Relaxed crystal structures

BaCa2Bi2 (P-3m1), relaxed in r2SCAN+rVV10:
{"group": "P-3m1", "cell": {"a": 5.244, "c": 8.427}, "sites": [["Ba", "1a", 0, 0, 0], ["Ca", "2d", "1/3", "2/3", 0.3631], ["Bi", "2d", "1/3", "2/3", 0.7525]]}

Ca3Bi2 (P-3m1), relaxed in PBEsol:
{"group": "P-3m1", "cell": {"a": 5.307, "c": 6.925}, "sites": [["Ca", "1a", 0, 0, 0], ["Ca", "2d", "1/3", "2/3", 0.3198], ["Bi", "2d", "1/3", "2/3", 0.7889]]}

SrCa2Bi2 (P-3m1), relaxed in r2SCAN+rVV10:
{"group": "P-3m1", "cell": {"a": 5.196, "c": 8.036}, "sites": [["Sr", "1a", 0, 0, 0], ["Ca", "2d", "1/3", "2/3", 0.3542], ["Bi", "2d", "1/3", "2/3", 0.765]]}

SrCa2Bi2 (P-3m1), relaxed in PBEsol:
{"group": "P-3m1", "cell": {"a": 5.193, "c": 7.882}, "sites": [["Sr", "1a", 0, 0, 0], ["Ca", "2d", "1/3", "2/3", 0.3516], ["Bi", "2d", "1/3", "2/3", 0.7683]]}
